Relaxed surfaces of HfYSb (I4/mmm)

Miller indices refer to the conventional cell with roughly a = 4.2 Å, c = 16.2 Å. A slab's termination, or an adsorbate's site, needn't be the most stable one. Unless it was free, the lattice is the bulk crystal's, which may come from another functional.

A (001) slab (4 Hf, 4 Sb and 4 Y atoms, net moment 0.3 μB), relaxed in r2SCAN:
12
Lattice="4.2598 0 0 0 4.2598 0 0 0 29.3975" pbc="T T F"
Y 0 0 7.856
Sb 2.13 2.13 8.386
Hf 2.13 0 10.553
Hf 0 2.13 10.553
Sb 2.13 2.13 12.732
Y 0 0 13.488
Y 2.13 2.13 15.909
Sb 0 0 16.666
Hf 2.13 0 18.845
Hf 0 2.13 18.845
Sb 0 0 21.012
Y 2.13 2.13 21.542

A (001) slab with H added as an adsorbate (1 H, 8 Hf, 8 Sb and 8 Y atoms, net moment 1.2 μB), relaxed in r2SCAN with the first 12 atoms held:
25
Lattice="4.2598 4.2598 0 -4.2598 4.2598 0 0 0 29.3975" pbc="T T F"
Y 0 0 6.606
Y 0 4.26 6.606
Sb -2.13 2.13 7.136
Sb 2.13 2.13 7.136
Hf 0 2.13 9.303
Hf -2.13 4.26 9.303
Hf 2.13 4.26 9.303
Hf 0 6.39 9.303
Sb -2.13 2.13 11.482
Sb 2.13 2.13 11.482
Y 0 0 12.238
Y 0 4.26 12.238
Y -2.13 2.145 14.66
Y -2.13 6.375 14.66
Sb 0.021 4.26 15.423
Sb 4.239 4.26 15.423
Hf -2.13 4.26 17.532
Hf 0 2.13 17.593
Hf 0 6.39 17.593
Hf 2.13 4.26 17.658
Sb -4.071 4.26 19.744
Sb -0.189 4.26 19.744
Y 2.13 2.404 20.479
Y 2.13 6.115 20.479
H 2.13 4.26 21.667
